Relaxed structures: PtAg5

In PtAg5, every Ag atom was replaced by Pd, Au or Hg. Each began in the structure of PtAg5, and the atoms and the lattice relaxed within its symmetry.

PtAg5 (P-62m), relaxed in PBEsol (VASP):
{"group": "P-62m", "cell": {"a": 4.92, "c": 4.67}, "sites": [["Ag", "2c", "1/3", "2/3", 0], ["Ag", "3g", 0, 0.6719, 0.5], ["Pt", "1a", 0, 0, 0]]}

PtAg5 (P-62m), relaxed in BEEF-vdW (VASP):
{"group": "P-62m", "cell": {"a": 5.089, "c": 4.818}, "sites": [["Ag", "2c", "1/3", "2/3", 0], ["Ag", "3g", 0, 0.6729, 0.5], ["Pt", "1a", 0, 0, 0]]}

PtPd5 (P-62m), relaxed in BEEF-vdW (VASP):
{"group": "P-62m", "cell": {"a": 4.838, "c": 4.687}, "sites": [["Pd", "2c", "1/3", "2/3", 0], ["Pd", "3g", 0, 0.669, 0.5], ["Pt", "1a", 0, 0, 0]]}

PtAu5 (P-62m), relaxed in BEEF-vdW (VASP):
{"group": "P-62m", "cell": {"a": 5.066, "c": 4.901}, "sites": [["Au", "2c", "1/3", "2/3", 0], ["Au", "3g", 0, 0.6723, 0.5], ["Pt", "1a", 0, 0, 0]]}

PtHg5 (P-62m), unstable to distortion according to a learned potential, relaxed in BEEF-vdW (VASP):
{"group": "P-62m", "cell": {"a": 5.421, "c": 5.502}, "sites": [["Hg", "2c", "1/3", "2/3", 0], ["Hg", "3g", 0, 0.6756, 0.5], ["Pt", "1a", 0, 0, 0]]}

PtHg5 (P-62m), unstable to distortion according to a learned potential, relaxed in r2SCAN (VASP) (doubtful: it relaxed to a cell whose proportions differ from the given one's by over 8%):
{"group": "P-62m", "cell": {"a": 5.103, "c": 5.769}, "sites": [["Hg", "2c", "1/3", "2/3", 0], ["Hg", "3g", 0, 0.671, 0.5], ["Pt", "1a", 0, 0, 0]]}

PtPd5 (P-62m), held on the lattice of PtAg5, relaxed in PBEsol (VASP):
{"group": "P-62m", "cell": {"a": 4.92, "c": 4.67}, "sites": [["Pd", "2c", "1/3", "2/3", 0], ["Pd", "3g", 0, 0.6715, 0.5], ["Pt", "1a", 0, 0, 0]]}

PtPd5 (P-62m), held on the lattice of PtAg5, relaxed in BEEF-vdW (VASP):
{"group": "P-62m", "cell": {"a": 5.089, "c": 4.818}, "sites": [["Pd", "2c", "1/3", "2/3", 0], ["Pd", "3g", 0, 0.6726, 0.5], ["Pt", "1a", 0, 0, 0]]}

PtPd5 (P-62m), held on the lattice of PtAg5, relaxed in r2SCAN (VASP):
{"group": "P-62m", "cell": {"a": 4.982, "c": 4.723}, "sites": [["Pd", "2c", "1/3", "2/3", 0], ["Pd", "3g", 0, 0.6726, 0.5], ["Pt", "1a", 0, 0, 0]]}
